Relaxed structures: amorphous Si15Ge5Te45S35

A learned potential made each cell by melting and quenching, and DFT then relaxed it at 0 K.

A cell of the glass, with its volume free (5 Ge, 35 S, 15 Si and 45 Te atoms), relaxed in r2SCAN+rVV10:
100
Lattice="14.6778 0 0 0 14.6778 0 0 0 14.6778" pbc="T T T"
S 8.515 6.94 0.072
Te 1.459 9.525 0.221
S 9.421 3.43 0.282
Si 12.536 14.111 0.302
S 10.459 14.67 0.405
S 5.153 3.916 0.514
Si 9.17 8.828 0.838
Te 4.371 12.244 0.84
Si 11.136 4.525 0.962
S 12.521 2.891 1.113
Si 10.617 1.92 1.24
S 7.731 10.381 1.181
Te 13.499 8.611 1.525
Ge 3.156 4.08 1.557
Te 1.995 1.805 1.85
Te 1.163 12.817 1.767
Te 4.939 7.409 2.2
Te 0.22 6.546 2.727
Te 13.38 14.018 2.66
S 9.967 8.724 2.817
Te 5.952 1.024 3.014
S 10.781 5.283 2.951
Si 8.84 10.512 3.005
Te 3.42 9.478 3.123
S 7.379 4.308 3.175
S 9.965 1.752 3.26
S 9.918 12.355 3.25
Si 9.414 3.779 3.656
Te 3.559 5.437 3.717
Te 13.389 10.224 3.826
Te 4.904 13.391 3.961
Te 2.106 13.711 4.237
Te 14.237 3.642 4.467
S 7.785 10.561 4.853
Te 2.162 2.867 5.049
Si 9.067 12.245 5.19
Si 7.138 4.058 5.287
Te 14.039 7.859 5.337
Te 5.585 2.065 5.681
Te 4.634 9.707 5.66
S 9.224 3.754 5.773
S 8.042 13.969 5.913
S 6.384 5.84 6.233
Te 1.781 11.265 6.379
Te 14.013 0.131 6.654
Te 13.637 5.162 6.708
Te 13.727 12.033 6.7
S 10.422 11.986 6.83
Te 3.323 7.611 6.858
Te 10.235 7.161 7.085
Te 1.85 4.501 7.717
Si 9.184 13.515 7.662
Te 12.57 8.48 7.786
Te 8.276 8.838 7.967
Ge 6.158 4.972 8.303
Te 1.36 9.025 8.279
S 10.245 0.525 8.383
Te 4.381 3.119 8.465
Te 1.613 13.776 8.622
S 8.268 4.362 8.722
S 7.822 12.804 9.153
Te 13.667 2.257 9.312
Te 4.848 11.23 9.352
Te 4.249 13.871 9.658
S 5.589 6.593 9.754
Te 1.272 5.872 10.157
Si 9.368 0.871 10.314
Te 1.335 1.26 10.351
S 7.293 1.418 10.375
Ge 9.186 9.016 10.368
S 10.503 10.864 10.494
Si 8.199 3.353 10.58
Ge 0.461 11.796 10.606
S 13.174 13.125 10.648
Te 2.959 9.829 10.732
Te 10.656 6.909 10.924
Si 9.011 12.313 10.884
S 10.208 2.731 10.965
Te 13.866 4.301 11.184
Te 13.693 9.6 11.33
Si 5.632 5.419 11.52
S 9.909 14.055 11.722
S 4.19 3.876 11.795
Te 7.112 9.471 11.875
S 7.543 4.625 12.138
S 7.702 11.748 12.453
Te 0.727 7.936 12.647
S 1.165 12.688 12.589
Si 13.83 13.354 12.627
S 5.069 6.741 13.073
S 13.59 0.608 13.528
Ge 10.361 7.223 13.468
Te 4.05 10.211 13.585
Si 4.084 4.921 13.668
Te 2.557 1.129 13.894
S 10.62 9.374 14.045
S 12.678 12.205 14.062
Te 4.968 14.577 14.124
S 12.023 5.9 14.3
S 2.172 5.214 14.5

A cell of the glass, with its volume free (5 Ge, 35 S, 15 Si and 45 Te atoms), relaxed in r2SCAN+rVV10:
100
Lattice="14.8576 0 0 0 14.8576 0 0 0 14.8576" pbc="T T T"
S 0.354 4.879 0.18
S 8.25 14.11 0.21
S 6.41 11.038 0.257
S 4.763 13.825 0.295
Si 5.815 3.911 0.406
Si 4.394 11.747 0.527
S 13.098 14.061 0.519
S 5.939 1.818 0.723
S 3.927 4.781 0.899
S 0.169 10.919 0.891
Te 10.038 9.565 1.119
Si 0.249 14.51 1.089
S 0.806 1.686 1.46
S 7.183 4.935 1.686
Ge 8.903 3.532 1.757
Te 9.94 12.055 2.311
Te 13.566 7.012 2.453
S 10.641 4.621 2.601
Si 1.171 11.653 2.63
Te 3.639 11.213 2.831
Te 1.248 8 2.905
Te 8.603 7.993 2.902
S 0.629 13.694 3.032
S 8.888 1.91 3.297
S 12.466 1.687 3.473
Si 10.735 2.855 3.829
Te 5.245 7.251 3.808
Te 12.18 11.444 3.797
Te 5.169 2.513 3.988
Te 4.565 14.722 4.238
Te 6.965 13.37 4.419
Te 2.929 5.95 4.64
Te 0.544 10.187 4.613
Te 12.845 6.345 4.972
Te 9.866 7.997 5.328
Te 5.551 9.465 5.402
Ge 13 2.392 5.552
Te 14.76 4.313 5.615
S 10.946 3.309 5.919
Te 8.935 10.456 6.247
Te 4.347 3.802 6.339
Te 11.324 11.94 6.335
Te 1.87 1.915 6.361
Te 6.984 5.203 6.438
Te 1.098 7.671 6.921
Te 13.474 0.304 7.007
Te 8.911 0.93 7.041
Te 7.466 13.453 7.12
Te 5.83 7.91 7.813
Te 0.081 11.641 7.824
Te 13.848 9.081 8.014
Ge 11.174 0.409 8.277
Te 12.626 5.706 8.415
Si 1.687 2.095 8.851
Te 7.616 4.284 8.916
Te 2.256 6.313 9.014
Te 2.544 11.029 9.058
Te 6.078 10.304 9.282
S 1.91 0.092 9.625
S 5.513 0.119 9.615
S 14.708 2.868 9.551
Ge 14.852 5.119 9.696
S 11.298 13.49 9.687
S 3.414 2.982 9.781
Te 10.828 7.289 9.865
Te 8.805 10.264 9.852
S 11.315 1.912 9.978
Te 5.801 6.09 10.276
Si 3.693 0.952 10.388
Te 1.541 9.393 10.971
Si 11.81 0.166 11.083
Si 5.922 0.018 11.693
Te 9.764 5.713 11.747
S 13.822 0.047 11.858
S 14.358 5.577 11.857
Te 5.621 8.479 11.883
S 7.489 1.418 12.076
Te 14.809 11.369 12.082
S 6.507 12.894 12.209
S 4.041 0.665 12.46
S 2.719 6.078 12.592
Te 8.694 9.769 12.629
S 1.367 2.669 12.902
S 10.803 0.044 12.965
Si 1.086 4.779 13.031
Te 12.804 8.556 13.039
Te 11.184 10.893 12.983
S 5.884 4.382 13.192
Si 12.768 0.459 13.672
S 3.194 10.865 13.849
Si 4.39 5.761 13.902
Te 11.154 6.708 14.073
S 12.893 2.516 14.238
Si 1.296 11.796 14.152
Ge 7.719 1.301 14.291
S 5.291 7.624 14.252
Si 6.561 13.032 14.351
S 1.601 13.9 14.423
S 9.381 2.747 14.573
Si 0.11 2.8 14.635

A cell of the glass, with its volume free (5 Ge, 35 S, 15 Si and 45 Te atoms), relaxed in r2SCAN+rVV10:
100
Lattice="14.8729 0 0 0 14.8729 0 0 0 14.8729" pbc="T T T"
Si 3.488 7.198 0.07
S 12.018 9.96 0.149
S 2.041 1.773 0.27
Te 9.343 13.465 0.286
S 1.449 13.063 0.586
Te 5.25 13.965 0.569
Te 6.087 3.352 0.677
Si 0.697 0.168 0.756
S 14.254 4.028 0.889
S 5.322 7.094 1.188
Te 8.734 2.551 1.348
S 2.255 8.068 1.56
Te 11.594 13.692 1.938
Te 11.676 1.556 2.226
Te 11.115 6.036 2.316
Si 4.12 8.084 2.62
Si 0.824 13.03 2.629
Te 5.128 0.742 2.728
S 0.127 0.156 2.808
Te 9.98 8.418 2.918
S 14.265 11.48 2.931
S 4.581 10.104 3.207
Te 2.449 3.683 3.813
Te 7.608 0.241 3.907
Te 7.535 7.641 4.157
S 2.222 12.656 4.207
Te 8.019 4.964 4.323
Te 8.214 11.16 4.284
S 4.08 7.172 4.571
Te 10.765 2.325 4.738
Ge 11.945 5.711 4.768
Ge 0.627 11.195 4.766
Te 0.879 5.659 4.932
S 1.348 9.113 4.885
Te 13.588 3.743 5.008
Ge 3.566 9.314 5.046
Te 13.04 8.017 5.328
Te 10.866 14.125 5.286
Te 1.97 1.56 5.499
Te 6.609 13.037 5.462
Te 10.434 11.358 5.906
Te 4.413 0.846 6.445
Te 9.897 5.101 6.366
S 14.082 11.856 6.37
S 4.17 10.322 6.914
Te 9.37 8.188 7.438
Te 5.691 4.281 7.773
Te 12.151 8.156 7.897
Te 9.848 14.285 7.953
Te 1.49 4.3 8.068
S 3.53 7.356 8.212
Si 0.236 11.457 8.183
S 1.905 12.766 8.204
S 0.782 9.403 8.337
S 9.157 1.612 8.391
Si 2.922 9.375 8.416
Te 13.888 1.095 8.658
Te 8.553 10.561 8.683
Te 4.936 1.937 8.969
Te 12.388 4.603 9.415
Te 1.485 1.904 9.559
Te 7.747 4.946 9.566
Si 2.55 6.001 9.608
S 13.614 11.987 9.602
S 4.424 13.658 9.925
Si 2.817 12.278 10.066
S 3.572 10.275 10.229
Te 10.471 2.734 10.32
Te 10.78 6.52 10.611
Te 7.37 8.961 10.701
Te 12.223 0.704 10.834
S 4.055 5.299 10.955
S 1.257 6.92 11.047
Te 8.105 13.118 11.296
Te 6.99 2.975 11.434
Si 14.54 11.786 11.522
S 1.557 12.766 11.749
Ge 5.614 13.538 11.858
S 10.819 10.026 12.015
Si 2.911 6.454 12.322
S 14.403 9.778 12.251
Ge 7.247 10.888 12.411
S 14.845 3.593 12.59
S 5.145 11.64 12.948
S 13.107 12.667 12.851
Si 11.438 6.227 13.009
S 3.78 8.242 13.114
Si 12.601 10.602 13.072
Te 5.094 0.831 13.222
Te 6.752 4.952 13.412
S 13.443 6.771 13.543
S 11.46 4.181 13.593
Si 13.527 4.681 13.882
Te 9.362 1.034 13.983
Si 10.258 9.308 13.955
S 9.865 7.21 14.062
S 2.585 5.427 14.169
S 13.973 0.719 14.341
Si 0.196 2.552 14.428
Te 8.047 10.146 14.802

A cell of the glass, with its volume free (5 Ge, 35 S, 15 Si and 45 Te atoms), relaxed in r2SCAN+rVV10:
100
Lattice="14.8091 0 0 0 14.8091 0 0 0 14.8091" pbc="T T T"
S 7.177 1.761 0.046
Te 14.203 0.358 0.207
Te 2.486 3.432 0.165
Te 12.415 11.342 0.227
Te 2.135 10.566 0.27
S 8.732 10.126 0.382
Si 6.998 11.37 0.361
S 4.63 14.761 1.096
Te 13.984 5.666 1.362
Te 1.855 6.181 1.415
S 4.739 8.224 1.63
Si 6.002 1.44 1.797
Te 10.255 1.322 1.918
Te 8.504 4.739 1.867
Te 0.681 8.883 1.918
Te 0.908 13.053 1.868
S 6.104 11.505 2.309
Si 9.152 9.892 2.473
Te 2.077 2.041 2.567
S 5.23 3.272 2.585
S 11.042 8.978 2.772
Te 14.123 2.278 2.888
Si 5.936 9.457 2.902
S 7.784 8.498 3.305
Te 2.12 11.032 3.445
S 6.92 0.73 3.621
S 9.44 11.666 3.616
Te 10.345 5.154 3.843
Te 11.132 2.454 4.255
Si 11.127 10.517 4.3
Si 5.853 2.375 4.439
S 12.904 11.661 4.368
Te 0.548 14.517 4.402
Te 13.461 7.338 4.555
S 4.817 9.36 4.73
Te 0.386 3.818 5.015
S 4.189 1.915 5.711
S 6.864 3.722 5.749
Te 1.552 12.288 5.846
Te 3.93 5.866 5.971
Te 13.056 5.136 6.156
S 5.171 12.552 6.186
Te 0.18 8.805 6.293
S 11.056 9.728 6.273
Si 5.753 10.526 6.277
Ge 13.127 10.674 6.417
S 7.85 10.362 6.486
Si 4.923 3.682 6.696
S 8.181 14.332 6.669
Te 13.171 0.527 6.973
S 7.521 6.911 7.182
Si 6.518 13.43 7.627
Te 10.24 13.39 7.636
Te 0.813 1.769 7.707
Te 1.967 5.791 7.892
Si 7.202 8.887 7.893
S 5.142 9.464 8.038
S 10.34 3.076 8.118
S 10.857 6.588 8.348
S 5.389 0.209 8.521
Te 13.344 12.314 8.497
S 4.832 3.452 8.821
Ge 12.07 1.875 8.928
Si 8.823 6.89 8.873
Te 1.993 14.55 9.317
Si 10.493 4.758 9.44
S 6.956 12.354 9.442
Si 3.782 5.201 9.516
Te 1.322 9.419 9.473
Te 13.877 3.55 9.699
S 8.368 8.833 9.666
S 5.125 6.742 10.135
Te 13.563 10.031 10.133
S 8.538 5.249 10.19
Ge 9.943 14.114 10.171
Si 6.422 14.287 10.244
S 8.147 0.561 10.797
S 11.452 0.834 10.83
S 11.847 4.475 11.01
Te 2.823 11.349 10.984
Te 14.648 14.351 11.04
S 2.824 4.825 11.407
Te 10.31 11.928 11.519
Si 4.363 6.187 12.065
Te 4.693 14.572 12.065
Te 0.964 12.203 12.723
Te 14.246 8.172 12.837
S 3.56 7.873 13.118
Te 0.878 1.762 13.156
Te 12.032 13.441 13.205
Te 13.905 5.534 13.425
Te 6.007 4.932 13.474
Te 7.461 7.253 13.461
Te 11.746 9.106 13.662
S 5.639 10.712 13.68
Ge 6.124 14.67 14.22
Ge 5.382 8.546 14.276
Te 10.075 4.967 14.476
S 7.816 13.227 14.589
Te 11.639 2.551 14.733

A cell of the glass, with its volume free (5 Ge, 35 S, 15 Si and 45 Te atoms), relaxed in r2SCAN+rVV10:
100
Lattice="14.7638 0 0 0 14.7638 0 0 0 14.7638" pbc="T T T"
Si 3.841 3.907 0.269
Te 9.94 10.344 0.33
S 3.375 1.85 0.645
Si 6.202 5.31 0.591
S 5.91 10.486 0.659
S 2.996 8.266 0.777
Te 8.838 14.12 0.921
S 11.257 2.437 1.093
S 14.434 9.777 1.08
S 14.685 2.274 1.244
Te 8.349 4.232 1.263
Si 6.873 8.699 1.425
Te 14.234 6.219 1.649
Te 0.655 13.481 1.563
Si 4.35 9.564 1.813
S 4.55 5.021 1.934
S 8.877 8.912 2.046
Ge 1.571 9.294 2.163
Te 12.821 13.974 2.307
Te 11.499 6.236 2.516
S 3.022 10.977 2.655
Te 5.419 14.008 2.869
S 5.619 8.428 3.136
Te 9.527 0.441 3.406
Te 12.106 9.564 3.466
Te 8.604 5.719 3.618
Te 5.534 2.026 3.712
Ge 0.413 6.523 3.982
Te 1.732 1.27 4.059
S 1.487 8.462 4.244
S 13.403 3.233 4.291
S 1.924 4.893 4.388
Te 12.467 12.207 4.421
Si 12.355 5.085 4.628
Te 9.361 12.795 4.694
Si 0.638 3.335 5.068
Te 6.414 13.222 5.279
S 1.36 12.626 5.412
S 13.665 6.43 5.663
Te 6.282 4.35 5.762
Te 8.403 9.368 5.798
Te 10.26 4.582 5.921
Te 11.103 8.838 5.907
Te 6.836 1.354 5.994
Si 1.157 14.625 6.04
S 13.969 0.403 6.752
S 0.777 3.546 7.22
S 14.413 10.151 7.233
S 3.222 10.646 7.173
Si 1.279 11.529 7.271
Te 9.827 0.75 7.568
S 2.339 0.489 7.711
Te 4.575 3.831 7.889
Si 0.503 1.571 7.976
Te 8.142 11.063 7.971
Te 12.058 4.269 8.19
Te 8.192 6.503 8.475
S 12.027 12.485 8.68
Te 7.638 14.575 8.822
Si 13.793 11.323 8.929
S 1.487 6.495 8.981
S 0.775 12.579 9.049
Te 10.684 7.403 9.115
S 4.63 8.259 9.238
Si 3.646 10.153 9.199
Te 10.412 2.628 9.613
Te 6.527 3.065 9.702
Ge 9.447 9.67 9.78
S 14.418 1.42 9.92
S 4.801 11.798 9.872
Si 2.773 7.747 10.141
Ge 11.293 11.253 10.441
S 2.645 3.382 10.472
S 1.977 9.7 10.45
Si 1.701 5.287 10.713
S 13.302 10.18 10.653
Te 7.014 5.615 10.825
Si 0.783 2.688 11.207
Te 4.687 0.609 11.458
S 14.585 4.591 11.479
Te 7.854 9.351 11.794
S 2.89 6.586 11.912
Te 4.806 11.355 12.266
Te 10.835 4.377 12.35
Te 7.532 12.516 12.554
Te 9.41 6.992 12.676
Te 10.75 12.591 12.69
Te 3.116 13.492 12.812
Te 12.31 0.256 12.938
S 0.933 1.388 12.882
Te 8.679 2.569 12.88
Te 6.504 0.268 13.562
S 5.45 4.193 13.672
Te 11.499 8.487 13.851
Ge 10.285 1.069 14.335
Te 12.914 3.224 14.315
S 1.969 4.544 14.262
Te 0.363 11.581 14.391
S 6.314 7.322 14.629
Si 1.471 2.505 14.67

A cell of the glass, with its volume free (5 Ge, 35 S, 15 Si and 45 Te atoms), relaxed in r2SCAN+rVV10:
100
Lattice="14.7287 0 0 0 14.7287 0 0 0 14.7287" pbc="T T T"
Si 9.039 3.619 0.295
S 4.167 5.739 0.522
S 2.441 14.646 0.494
Si 3.266 7.67 0.627
S 12.879 9.094 0.587
Si 3.422 12.753 0.573
S 13.664 13.775 0.559
S 6.755 14.438 0.623
Si 10.832 9.581 0.829
S 1.723 11.483 0.757
Si 0.141 5.804 0.918
S 1.135 7.704 0.949
S 10.39 11.678 0.861
S 6.969 10.841 0.989
S 10.123 5.277 1.101
Si 0.899 13.381 1.276
Te 1.317 3.636 1.407
S 7.196 7.118 1.487
S 7.442 3.55 1.699
Si 8.308 5.453 2.215
Si 5.244 6.589 2.177
S 4.148 8.4 2.443
S 4.466 12.443 2.424
Si 5.894 14.049 2.537
Si 13.415 14.283 2.628
Ge 12.599 8.325 2.723
S 10.354 8.605 2.667
S 12.967 1.638 2.908
Te 13.377 5.862 2.971
S 5.039 1.187 3.086
S 0.598 13.695 3.358
S 11.807 13.346 3.661
S 9.424 1.477 3.761
Te 2.264 5.307 3.846
S 7.294 13.142 3.898
Ge 11.442 0.732 4.248
Te 5.113 5.16 4.263
Te 13.207 10.068 4.505
Te 8.365 5.996 4.67
Te 1.515 2.821 4.929
Ge 8.229 0.077 5.033
Te 6.749 9.064 5.038
Te 1.224 9.626 4.967
Ge 4.825 0.878 5.327
Te 10.676 4.608 5.494
Te 3.868 13.226 5.788
S 6.852 1.381 6.161
Te 4.331 9.757 6.151
S 12.19 1.188 6.314
S 9.513 13.641 6.487
Te 3.603 2.681 6.836
Te 10.072 9.523 6.811
Te 14.04 12.953 6.965
Te 1.187 0.318 7.248
Te 14.356 4.418 7.218
Si 10.598 0.442 7.511
Te 0.85 10.744 7.497
Te 2.04 6.202 7.681
Te 11.872 7.619 7.826
Te 7.664 8.47 7.86
Te 10.146 5.41 8.084
S 9.395 2.005 8.33
Te 4.484 7.952 8.348
Te 4.446 13.688 8.462
Te 6.252 11.71 8.997
Te 0.002 2.145 9.057
Te 5.858 2.082 9.263
S 11.419 14.418 9.332
Te 6.854 4.585 9.73
Te 0.309 7.643 9.732
Te 13.518 5.287 9.806
Te 11.053 10.989 9.944
Te 2.569 4.328 9.987
Si 10.212 1.251 10.154
Te 4.428 10.034 10.329
Ge 11.486 8.464 10.399
Te 1.784 12.822 10.554
Te 7.552 8.16 10.878
Te 4.567 5.986 10.992
Te 9.817 6.63 11.216
S 11.254 2.693 11.332
Te 0.538 0.316 11.615
S 8.782 0.636 11.605
S 13.299 8.133 11.636
Te 5.002 1.023 11.659
Te 0.225 10.861 11.848
Te 2.386 8.034 12.028
Te 12.399 11.846 12.204
Te 2.584 2.228 12.354
Si 9.634 2.271 12.685
S 8.299 3.885 13.036
S 8 12.202 12.956
Te 13.744 5.365 13.406
S 4.579 12.396 13.553
S 3.861 8.969 13.846
Te 14.282 2.7 13.909
S 9.494 9.015 13.975
Si 8.726 10.92 14.503
Si 6.509 12.486 14.458
S 10.235 1.873 14.691
